Relaxed structures from a DFT study of a free-standing 1.84 nm diameter [110] nanowire of IrAl (Pm-3m); 84 atoms per repeat

They can include metastable forms, forms that only their symmetry keeps from distorting, and reference structures, such as a clean host or a free molecule. Many lattices were held, and may come from another functional.

A wire (42 Al and 42 Ir atoms), relaxed in PBEsol:
84
Lattice="4.2341 0 0 0 29.2 0 0 -14.6 25.2879" pbc="T F F"
Al 0 3.959 4.636
Al 2.117 6.167 4.551
Al 0 8.433 4.551
Al 2.117 10.641 4.636
Ir 2.117 4.121 5.905
Ir 0 6.262 5.87
Ir 2.117 8.338 5.87
Ir 0 10.479 5.905
Ir 0 2.051 6.168
Ir 2.117 12.549 6.168
Al 2.117 1.824 7.37
Al 2.117 6.199 7.402
Al 0 8.401 7.402
Al 0 12.776 7.37
Al 0 4.099 7.467
Al 2.117 10.501 7.467
Al 0 -0.077 7.713
Al 2.117 14.677 7.713
Ir 2.117 4.137 8.922
Ir 0 6.262 8.876
Ir 2.117 8.338 8.876
Ir 0 10.463 8.922
Ir 0 2.086 9.028
Ir 2.117 12.514 9.028
Ir 2.117 0.002 9.092
Ir 0 14.598 9.092
Al 0 4.155 10.416
Al 2.117 6.238 10.37
Al 0 8.362 10.37
Al 2.117 10.445 10.416
Al 2.117 2.022 10.458
Al 0 12.578 10.458
Al 0 -0.291 10.558
Al 2.117 14.891 10.558
Ir 0 2.095 11.913
Ir 2.117 4.185 11.891
Ir 0 6.266 11.864
Ir 2.117 8.334 11.864
Ir 0 10.415 11.891
Ir 2.117 12.505 11.913
Ir 2.117 0.013 11.962
Ir 0 14.587 11.962
Al 0 -0.241 13.396
Al 2.117 2.036 13.373
Al 0 4.148 13.369
Al 2.117 6.257 13.362
Al 0 8.343 13.362
Al 2.117 10.452 13.369
Al 0 12.564 13.373
Al 2.117 14.841 13.396
Ir 2.117 0.045 14.836
Ir 0 2.09 14.828
Ir 2.117 4.181 14.836
Ir 0 6.255 14.834
Ir 2.117 8.345 14.834
Ir 0 10.419 14.836
Ir 2.117 12.51 14.828
Ir 0 14.555 14.836
Al 2.117 2.079 16.318
Al 2.117 6.256 16.343
Al 0 8.344 16.343
Al 0 12.521 16.318
Al 0 -0.158 16.352
Al 0 4.113 16.363
Al 2.117 10.487 16.363
Al 2.117 14.758 16.352
Ir 2.117 0.165 17.719
Ir 0 14.435 17.719
Ir 0 2.08 17.843
Ir 2.117 4.183 17.774
Ir 0 6.244 17.764
Ir 2.117 8.356 17.764
Ir 0 10.417 17.774
Ir 2.117 12.52 17.843
Al 2.117 2.081 19.32
Al 2.117 6.294 19.328
Al 0 8.306 19.328
Al 0 12.519 19.32
Al 0 4.052 19.388
Al 2.117 10.548 19.388
Ir 2.117 4.247 20.62
Ir 0 6.226 20.648
Ir 2.117 8.374 20.648
Ir 0 10.353 20.62

A wire (42 Al and 42 Ir atoms), relaxed in r2SCAN:
84
Lattice="4.2341 0 0 0 29.2 0 0 -14.6 25.2879" pbc="T F F"
Al 0 3.949 4.637
Al 2.117 6.167 4.563
Al 0 8.433 4.563
Al 2.117 10.651 4.637
Ir 2.117 4.118 5.883
Ir 0 6.26 5.853
Ir 2.117 8.34 5.853
Ir 0 10.482 5.883
Ir 0 2.033 6.155
Ir 2.117 12.567 6.155
Al 2.117 1.801 7.359
Al 2.117 6.194 7.396
Al 0 8.406 7.396
Al 0 12.799 7.359
Al 0 4.085 7.455
Al 2.117 10.516 7.455
Al 0 -0.081 7.715
Al 2.117 14.681 7.714
Ir 2.117 4.132 8.913
Ir 0 6.258 8.866
Ir 2.117 8.342 8.866
Ir 0 10.468 8.913
Ir 0 2.081 9.021
Ir 2.117 12.519 9.021
Ir 2.117 -0.016 9.086
Ir 0 14.616 9.086
Al 0 4.151 10.41
Al 2.117 6.237 10.364
Al 0 8.363 10.364
Al 2.117 10.449 10.41
Al 2.117 2.006 10.455
Al 0 12.594 10.455
Al 0 -0.293 10.56
Al 2.117 14.893 10.56
Ir 0 2.095 11.91
Ir 2.117 4.18 11.887
Ir 0 6.265 11.862
Ir 2.117 8.335 11.862
Ir 0 10.42 11.887
Ir 2.117 12.505 11.91
Ir 2.117 0.002 11.964
Ir 0 14.598 11.964
Al 0 -0.237 13.399
Al 2.117 2.023 13.376
Al 0 4.144 13.369
Al 2.117 6.253 13.363
Al 0 8.347 13.363
Al 2.117 10.456 13.369
Al 0 12.577 13.376
Al 2.117 14.837 13.399
Ir 2.117 0.032 14.841
Ir 0 2.086 14.832
Ir 2.117 4.173 14.84
Ir 0 6.255 14.835
Ir 2.117 8.345 14.836
Ir 0 10.427 14.84
Ir 2.117 12.514 14.832
Ir 0 14.568 14.841
Al 2.117 2.06 16.327
Al 2.117 6.253 16.346
Al 0 8.347 16.346
Al 0 12.54 16.327
Al 0 -0.155 16.362
Al 0 4.11 16.368
Al 2.117 10.49 16.368
Al 2.117 14.755 16.362
Ir 2.117 0.141 17.732
Ir 0 14.459 17.732
Ir 2.117 4.179 17.78
Ir 0 6.247 17.773
Ir 2.117 8.353 17.773
Ir 0 10.421 17.78
Ir 0 2.077 17.854
Ir 2.117 12.523 17.854
Al 2.117 2.077 19.309
Al 2.117 6.28 19.341
Al 0 8.32 19.341
Al 0 12.523 19.309
Al 0 4.064 19.392
Al 2.117 10.536 19.392
Ir 2.117 4.221 20.633
Ir 0 10.379 20.633
Ir 0 6.241 20.659
Ir 2.117 8.359 20.659
